Relaxed surfaces of Mg8Bi2Te5 (C2)

Miller indices refer to the conventional cell with roughly a = 14.6 Å, b = 6.6 Å, c = 10.3 Å, beta = 98.1°. A slab's termination, or an adsorbate's site, needn't be the most stable one. Unless it was free, the lattice is the bulk crystal's, which may come from another functional.

A (30-1) slab (10 Bi, 40 Mg and 25 Te atoms), relaxed in r2SCAN+rVV10:
75
Lattice="6.5996 0 0 0 32.3626 0 0 0 23.7686" pbc="T T F"
Bi 4.989 2.33 6.87
Bi 4.973 30.102 6.892
Te 4.903 6.977 7.126
Te 4.935 11.536 7.127
Te 4.836 16.052 7.146
Te 4.837 25.523 7.109
Mg 3.443 0.048 7.174
Te 5.159 20.76 7.392
Mg 6.331 18.199 7.825
Mg 6.3 23.351 7.768
Mg 6.2 27.768 7.837
Mg 6.373 0.036 7.869
Mg 6.148 4.674 7.871
Mg 6.222 13.818 7.862
Mg 6.096 9.246 7.997
Mg 3.584 2.459 9.407
Mg 3.545 29.957 9.394
Te 1.735 4.595 9.55
Mg 3.422 6.831 9.459
Mg 3.46 11.65 9.465
Mg 3.444 25.51 9.513
Te 1.953 0.026 9.62
Te 1.818 9.251 9.577
Te 1.751 13.861 9.596
Mg 3.472 16.087 9.567
Mg 0.305 20.8 9.614
Mg 3.454 20.795 9.629
Bi 1.84 23.175 9.574
Te 1.764 27.779 9.561
Bi 1.836 18.407 9.685
Mg 0.093 0.161 11.841
Te 5.039 2.405 11.832
Te 5.167 30.059 11.812
Mg 0.18 4.621 11.863
Bi 5.028 6.888 11.872
Mg 0.081 9.252 11.884
Mg 3.508 9.252 11.884
Bi 5.028 11.616 11.897
Mg 0.18 13.883 11.906
Te 5.039 16.099 11.936
Mg 0.093 18.343 11.927
Mg 0.191 23.264 11.897
Te 5.002 25.433 11.884
Mg 0.191 27.603 11.871
Te 5.167 20.808 11.957
Bi 1.836 0.097 14.084
Te 1.953 18.478 14.148
Mg 3.454 30.072 14.139
Mg 3.472 2.417 14.201
Te 1.751 4.643 14.172
Te 1.818 9.253 14.192
Te 1.735 13.909 14.219
Te 1.764 23.088 14.207
Bi 1.84 27.692 14.195
Mg 0.305 30.066 14.155
Mg 3.46 6.854 14.304
Mg 3.422 11.673 14.31
Mg 3.444 25.356 14.255
Mg 3.584 16.045 14.362
Mg 3.545 20.91 14.375
Mg 6.096 9.258 15.772
Mg 6.331 0.305 15.943
Mg 6.222 4.686 15.906
Mg 6.148 13.83 15.897
Mg 6.373 18.468 15.899
Mg 6.2 23.099 15.932
Mg 6.3 27.516 16.001
Te 5.159 30.106 16.376
Te 4.836 2.452 16.622
Te 4.935 6.968 16.642
Te 4.903 11.527 16.642
Mg 3.443 18.456 16.594
Te 4.837 25.344 16.659
Bi 4.989 16.174 16.899
Bi 4.973 20.765 16.877

A (421) slab (10 Bi, 40 Mg and 25 Te atoms), relaxed in r2SCAN+rVV10 with the first 15 atoms held:
75
Lattice="13.839 0 0 -1.5289 15.3127 0 0 0 23.9305" pbc="T T F"
Te 9.985 3.795 11.914
Mg 1.508 4.454 11.868
Mg 3.026 8.888 11.914
Bi 5.416 10.462 11.924
Mg 4.615 13.182 11.945
Te 6.915 14.785 11.919
Mg 0.005 0.013 11.963
Te 2.338 1.694 12.028
Mg 7.711 2.177 12.001
Te 3.864 6.094 12.009
Te 11.545 8.169 11.964
Mg 10.797 10.843 12.014
Bi -0.772 12.557 12.026
Mg 9.31 6.498 12.061
Mg 6.194 7.765 12.063
Bi 3.994 6.004 6.85
Bi 11.786 8.025 6.799
Te 5.513 10.357 7.149
Te 10.021 3.754 7.229
Te 6.976 14.673 7.214
Te 2.414 1.782 7.254
Mg 4.726 3.366 7.367
Te -0.803 12.564 7.425
Mg 0.376 0.003 7.736
Mg 11.061 10.473 7.737
Mg 1.766 4.54 7.787
Mg 9.753 6.437 7.78
Mg 3.577 8.582 7.919
Mg 5.034 12.923 7.936
Mg 8.148 1.959 8.042
Mg 12.87 7.728 9.394
Mg 11.462 3.353 9.53
Mg 5.261 5.587 9.477
Mg 6.859 9.876 9.494
Mg 8.383 14.281 9.537
Bi 12.268 0.614 9.643
Te 1.501 9.198 9.622
Mg 3.821 1.046 9.657
Te -0.11 5.002 9.693
Te 7.685 7.139 9.708
Te 9.223 11.488 9.717
Mg 0.814 11.904 9.7
Mg 11.526 13.187 9.725
Te 3.016 13.651 9.664
Bi 6.049 2.802 9.756
Te 2.964 13.753 14.117
Bi 0.049 5.02 14.244
Te 12.314 0.593 14.307
Te 6.164 2.736 14.255
Mg 11.504 3.415 14.276
Mg -0.739 7.723 14.278
Te 1.575 9.359 14.273
Mg 6.918 9.916 14.299
Mg 8.307 14.456 14.343
Bi 7.664 7.164 14.379
Te 9.235 11.638 14.4
Mg 0.756 12.052 14.388
Mg 3.86 1.145 14.453
Mg 0.824 2.323 14.483
Mg 5.39 5.436 14.471
Mg 3.63 8.564 15.9
Mg 11.431 10.742 15.902
Mg 8.2 2.166 16
Mg 9.827 6.397 15.954
Mg 4.829 13.345 16.028
Mg -1.1 15.058 16.216
Mg 1.967 4.49 16.286
Mg 7.671 12.198 16.645
Te 10.216 3.809 16.706
Te 11.755 8.187 16.672
Te 5.417 10.627 16.671
Bi 2.382 1.685 16.821
Te 4.107 6.092 16.849
Te -0.553 12.468 16.809
Bi 7.055 14.84 16.97

A (22-3) slab (10 Bi, 40 Mg and 25 Te atoms), relaxed in r2SCAN+rVV10 with the first 15 atoms held:
75
Lattice="7.9899 0 0 -2.8034 26.5065 0 0 0 23.9034" pbc="T T F"
Bi 5.205 0.962 11.943
Mg 5.256 3.831 11.933
Mg 2.604 7.754 11.889
Te -0.065 8.576 11.898
Te 5.206 12.304 11.925
Mg 2.586 19.051 11.871
Bi -0.103 19.974 11.948
Mg -0.154 22.809 11.926
Te 5.18 23.671 11.884
Te 2.562 4.837 11.981
Mg -0.139 11.377 11.96
Mg 5.149 15.081 11.951
Te 2.489 16.17 11.996
Mg -0.199 17.166 12.033
Mg 5.076 26.455 12.026
Bi 2.485 16.08 6.832
Bi 4.926 23.398 6.757
Te 2.448 4.707 7.103
Te -0.175 19.819 7.133
Te -0.278 8.452 7.16
Te 5.132 12.372 7.281
Mg 2.481 13.307 7.322
Te 5.312 1.018 7.39
Mg 4.918 3.807 7.738
Mg 4.968 15.143 7.739
Mg -0.617 22.531 7.741
Mg 4.926 25.966 7.688
Mg 2.102 7.303 7.86
Mg 2.175 18.733 7.888
Mg -0.495 11.002 7.997
Mg 3.932 22.853 9.337
Mg 1.355 15.346 9.418
Mg 1.396 3.844 9.514
Te 3.914 8.547 9.53
Mg -1.408 19.136 9.462
Te 1.275 0.946 9.644
Mg 6.585 7.635 9.58
Te 1.178 23.6 9.617
Mg 1.147 26.377 9.614
Mg 6.6 1.972 9.693
Bi 6.699 4.821 9.663
Mg 3.839 11.333 9.669
Bi 1.208 12.47 9.671
Te -1.399 16.211 9.684
Te 3.917 19.945 9.66
Te 1.255 23.813 14.138
Te 1.288 0.977 14.227
Bi 3.96 8.629 14.218
Te 1.205 12.309 14.217
Mg -1.6 19.073 14.217
Te 6.558 4.8 14.298
Mg 6.681 7.727 14.328
Mg 3.89 11.425 14.304
Bi -1.539 16.214 14.296
Mg 3.943 23.047 14.308
Mg 3.971 0.121 14.364
Mg 1.257 3.797 14.373
Mg 3.849 5.814 14.432
Mg 1.081 15.06 14.408
Te 3.691 20.045 14.386
Mg 1.671 18.471 15.557
Mg 4.684 26.336 15.948
Mg -0.593 11.158 15.995
Mg 4.67 14.89 15.979
Mg -0.433 22.845 16.01
Mg 4.906 3.471 16.219
Mg 2.175 7.617 16.211
Mg 5.055 21.004 16.621
Bi 2.471 4.791 16.744
Te 5.015 12.31 16.68
Te 2.306 16.091 16.667
Te -0.346 20.05 16.663
Te 5.127 0.826 16.793
Te -0.3 8.585 16.769
Bi 5.04 23.704 16.973

A (11-2) slab (6 Bi, 24 Mg and 15 Te atoms), relaxed in r2SCAN+rVV10 with the first 15 atoms held:
45
Lattice="7.9899 0 0 1.2305 15.3396 0 0 0 26.0388" pbc="T T F"
Bi 3.931 9.588 11.24
Mg 6.62 8.665 11.303
Mg 3.835 6.826 11.748
Te 6.523 5.835 11.863
Mg 1.192 4.752 11.983
Te 1.25 2.004 12.377
Mg 3.895 1.092 12.552
Te 5.199 13.653 12.915
Mg 7.868 12.84 13.03
Te 7.826 9.97 13.562
Mg 2.531 8.968 13.667
Bi 2.479 6.134 14.111
Mg 5.154 5.145 14.347
Te 5.257 2.371 14.627
Mg 7.913 1.526 14.799
Bi 6.428 4.975 6.752
Mg 6.392 2.29 7.544
Te 1.136 1.322 7.81
Mg 0.843 4.127 7.836
Te 4.961 12.84 8.273
Mg 3.501 0.176 8.721
Te 7.602 9.148 8.758
Mg 7.351 11.851 9.107
Mg 5.424 4.666 9.374
Mg 2.086 8.419 9.478
Te 2.558 5.587 9.58
Bi 5.206 1.867 10.146
Mg 7.826 0.754 10.27
Te 1.171 13.289 10.599
Mg 3.831 12.409 10.761
Bi 1.268 14.055 15.174
Mg 3.985 13.236 15.43
Mg 1.073 11.343 15.901
Mg 6.578 9.322 16.039
Te 3.74 10.144 15.997
Te 6.497 6.544 16.332
Mg 3.853 7.224 16.516
Mg 3.443 1.551 16.568
Mg 1.061 5.361 16.678
Te 1.022 2.667 17.056
Mg 7.447 13.51 17.291
Te 4.95 14.438 17.716
Mg 1.79 9.24 18.186
Bi 7.507 10.796 18.278
Te 2.418 6.68 18.717

A (102) slab (10 Bi, 40 Mg and 25 Te atoms), relaxed in r2SCAN+rVV10:
75
Lattice="6.5996 0 0 0 32.2116 0 0 0 23.991" pbc="T T F"
Bi 5.219 4.598 6.758
Te 5.041 23.085 7.143
Te 4.961 0.036 7.213
Bi 4.942 18.416 7.175
Te 4.971 27.718 7.229
Te 4.959 9.213 7.369
Te 4.976 13.628 7.377
Mg 0.015 11.388 7.522
Mg 3.636 16.036 7.734
Mg 3.619 20.875 7.696
Mg 3.734 2.458 7.789
Mg 3.615 6.477 7.872
Mg 3.795 25.391 7.951
Mg 3.674 30 7.954
Mg 3.516 11.389 8.261
Mg 6.424 4.545 9.308
Mg 6.533 0.081 9.459
Mg 6.466 22.984 9.503
Mg 6.566 27.667 9.468
Te 1.576 2.339 9.615
Mg 6.514 18.404 9.608
Bi 1.543 25.278 9.596
Te 1.564 6.825 9.721
Te 1.653 16.073 9.717
Mg 3.421 18.438 9.693
Te 1.639 20.718 9.71
Te 1.533 29.962 9.696
Mg 6.477 9.009 9.795
Mg 6.415 13.913 9.881
Bi 1.337 11.496 9.954
Mg 3.257 2.261 11.798
Te 4.885 4.558 11.822
Mg 3.288 6.824 11.893
Mg 3.242 29.911 11.874
Bi 4.99 32.177 11.941
Te 4.763 9.206 11.996
Bi 4.99 18.447 12.05
Te 4.964 23.029 11.998
Mg 0.082 25.312 11.996
Mg 3.188 25.312 11.996
Te 4.964 27.595 11.993
Mg 3.288 11.589 12.098
Mg 3.242 20.713 12.117
Te 4.885 13.854 12.169
Mg 3.257 16.151 12.193
Bi 1.337 6.917 14.037
Mg 6.415 4.499 14.11
Mg 6.477 9.404 14.196
Te 1.653 2.339 14.274
Te 1.564 11.587 14.27
Te 1.533 20.662 14.295
Te 1.639 29.905 14.281
Mg 3.421 32.186 14.298
Mg 6.514 0.008 14.383
Te 1.576 16.073 14.376
Bi 1.543 25.346 14.395
Mg 6.533 18.331 14.532
Mg 6.566 22.957 14.523
Mg 6.466 27.64 14.488
Mg 6.424 13.867 14.683
Mg 3.516 7.023 15.73
Mg 3.674 20.624 16.037
Mg 3.795 25.233 16.04
Mg 3.615 11.935 16.119
Mg 3.734 15.954 16.202
Mg 3.636 2.376 16.257
Mg 3.619 29.749 16.295
Mg 0.015 7.025 16.469
Te 4.976 4.784 16.614
Te 4.959 9.199 16.622
Te 4.961 18.376 16.778
Te 4.971 22.905 16.762
Te 5.041 27.539 16.848
Bi 4.942 32.208 16.816
Bi 5.219 13.814 17.233

A (310) slab (6 Bi, 24 Mg and 15 Te atoms), relaxed in r2SCAN+rVV10 with the first 15 atoms held:
45
Lattice="10.3332 0 0 1.0116 12.2444 0 0 0 25.6945" pbc="T T F"
Te 4.152 5.797 11.114
Mg 2.141 7.703 11.297
Te 5.167 1.294 11.627
Mg 3.222 3.278 11.882
Te 7.193 9.098 12.186
Mg 5.186 11.043 12.394
Mg 10.333 2.798 12.722
Bi 8.244 4.678 12.732
Mg 6.159 6.593 12.901
Te 9.292 0.207 13.371
Mg 7.111 2.146 13.437
Te 1.041 7.956 13.941
Mg 9.204 9.858 13.943
Bi 2.089 3.386 14.508
Mg 10.333 5.351 14.581
Te 4.266 0.544 7.257
Te 6.499 8.066 7.593
Te 7.374 3.76 8.133
Mg 5.112 10.252 8.274
Bi 9.343 11.479 8.474
Mg 0.995 9.642 8.721
Mg 6.415 1.28 8.875
Mg 5.782 5.809 8.868
Te 10.496 7.097 9.429
Mg 8.294 9 9.526
Mg 2.939 0.698 9.557
Mg 9.183 4.629 9.968
Te 1.018 2.625 10.112
Bi 3.151 10.324 10.487
Mg 11.076 12.218 10.58
Te 4.098 11.068 14.948
Mg 1.154 0.815 15.301
Te 5.007 6.737 15.447
Mg 4.462 4.094 15.65
Mg 2.926 8.667 15.957
Te 6.197 2.02 16.153
Mg 6.417 11.562 16.29
Mg 7.365 7.444 16.557
Bi 8.59 9.939 16.808
Mg 8.704 2.68 17.102
Te 9.094 5.397 17.19
Mg 10.559 7.701 17.659
Te 0.388 1.165 17.94
Mg 11.133 10.753 18.072
Bi 2.523 8.675 18.753

A (20-1) slab (8 Bi, 32 Mg and 20 Te atoms), relaxed in r2SCAN+rVV10 with the first 20 atoms held:
60
Lattice="12.2355 0 0 -3.5597 12.7101 0 0 0 27.0996" pbc="T T F"
Mg 7.003 5.352 11.719
Mg 5.223 11.707 11.719
Te 10.43 1.219 12.174
Te 8.65 7.574 12.174
Mg 0.744 0.221 12.634
Mg -1.035 6.576 12.634
Te 2.641 2.351 13.077
Te 0.861 8.706 13.077
Mg 5.376 1.449 13.55
Mg 3.596 7.804 13.55
Te 6.951 3.712 13.978
Te 5.171 10.067 13.978
Mg 9.472 2.596 14.407
Mg 7.692 8.951 14.407
Te -0.894 4.787 14.88
Te -2.674 11.143 14.88
Mg 1.833 3.952 15.323
Mg 0.053 10.307 15.323
Te 3.493 6.13 15.782
Te 1.714 12.485 15.782
Te 11.033 2.268 7.382
Te 9.465 7.616 7.421
Mg 10.074 4.944 7.967
Mg 1.023 1.092 8.498
Te 3.418 2.645 8.56
Mg -0.384 7.465 8.576
Te 1.786 9.112 8.632
Mg 6.036 1.98 9.365
Te 7.782 4.049 9.394
Te 6.168 10.509 9.352
Mg 4.415 8.515 9.525
Mg 8.517 9.062 9.742
Mg 10.187 2.695 9.941
Bi -2.065 11.504 10.225
Bi -0.164 5.122 10.32
Mg 3.45 0.794 10.707
Mg 2.543 4.137 10.77
Mg 1.763 7.228 10.78
Mg 0.66 10.526 10.798
Bi 4.373 6.293 11.251
Bi 2.563 12.639 11.258
Mg 6.126 5.189 16.276
Mg 4.262 11.389 16.297
Bi 9.48 0.958 16.715
Bi 7.908 7.309 16.737
Mg 11.326 3.025 17.065
Mg -1.526 6.57 17.077
Mg 8.527 12.565 17.211
Mg 2.639 8.164 17.394
Mg -2.556 9.508 17.426
Mg 4.613 1.736 17.544
Bi 1.811 2.065 17.551
Bi 0.057 8.807 17.84
Mg 6.71 9.238 18.445
Mg 8.473 2.861 18.496
Te 5.94 3.755 18.718
Te 4.137 10.004 18.672
Te 10.538 4.666 19.325
Mg 0.849 3.805 19.429
Te 8.568 10.991 19.427

A (100) slab (4 Bi, 16 Mg and 10 Te atoms), relaxed in r2SCAN+rVV10 with the first 14 atoms held:
30
Lattice="6.5996 0 0 0 10.3332 0 0 0 29.9512" pbc="T T F"
Te 4.9 4.155 12.348
Mg 0.162 9.322 12.348
Mg 3.319 9.322 12.348
Mg 0.055 2.21 13.309
Bi 1.687 7.232 13.446
Te 5.048 0.03 14.397
Mg 3.334 5.147 14.436
Te 1.639 3.14 15.412
Mg 6.588 8.193 15.515
Mg 3.288 1.129 16.386
Te 4.939 6.181 16.489
Mg 0.034 4.174 17.465
Te 1.748 9.292 17.504
Bi 4.987 2.089 18.456
Te 4.739 2.152 8.124
Te 1.653 5.332 9.231
Mg 6.005 0.176 9.44
Mg 0.037 3.259 9.684
Mg 3.273 3.325 10.173
Te 4.957 8.201 10.398
Bi 1.613 1.102 11.119
Mg 0.123 6.172 11.35
Mg 3.266 6.989 18.611
Mg 3.536 10.218 19.48
Mg 0.005 10.278 19.61
Te 1.369 5.277 19.652
Mg 2.907 3.112 20.014
Bi 5.115 7.975 20.669
Te 1.72 1.047 21.596
Mg 3.227 9.201 22.211

A (101) slab (6 Bi, 24 Mg and 15 Te atoms), relaxed in r2SCAN+rVV10 with the first 17 atoms held:
45
Lattice="6.5996 0 0 0 18.9838 0 0 0 26.9065" pbc="T T F"
Mg 3.354 16.157 11.351
Mg 0.055 8.956 11.633
Bi 4.987 18.457 11.832
Te 1.639 11.158 12.296
Mg 3.288 1.67 12.45
Mg 0.034 13.39 12.847
Te 5.048 3.895 12.91
Mg 0.162 6.129 13.453
Mg 3.319 6.129 13.453
Te 1.6 15.621 13.453
Te 5.048 8.363 13.997
Mg 0.034 17.852 14.059
Mg 3.288 10.588 14.457
Te 1.639 1.1 14.61
Bi 4.987 12.784 15.075
Mg 0.055 3.302 15.273
Mg 3.354 15.085 15.555
Bi 5.263 0.07 7.233
Mg 4.223 2.56 8.181
Te 5.237 5.073 8.194
Mg 5.582 16.58 9.097
Te 1.742 16.72 9.106
Te 5.091 9.567 9.424
Mg 3.414 18.862 9.356
Mg 3.915 7.093 9.504
Mg 0.172 0.273 9.646
Te 1.986 2.376 10.073
Mg 0.06 4.454 10.464
Mg 3.731 11.63 10.54
Te 5.059 14.065 10.512
Bi 1.679 6.684 11.141
Bi 1.679 5.574 15.765
Mg 3.731 0.628 16.366
Mg 0.06 7.804 16.442
Te 5.059 17.176 16.394
Te 1.986 9.883 16.833
Mg 0.172 11.985 17.26
Mg 3.915 5.165 17.403
Te 5.091 2.691 17.483
Mg 3.414 12.38 17.55
Te 1.742 14.522 17.8
Mg 5.582 14.662 17.809
Te 5.237 7.185 18.712
Mg 4.223 9.698 18.725
Bi 5.263 12.188 19.673
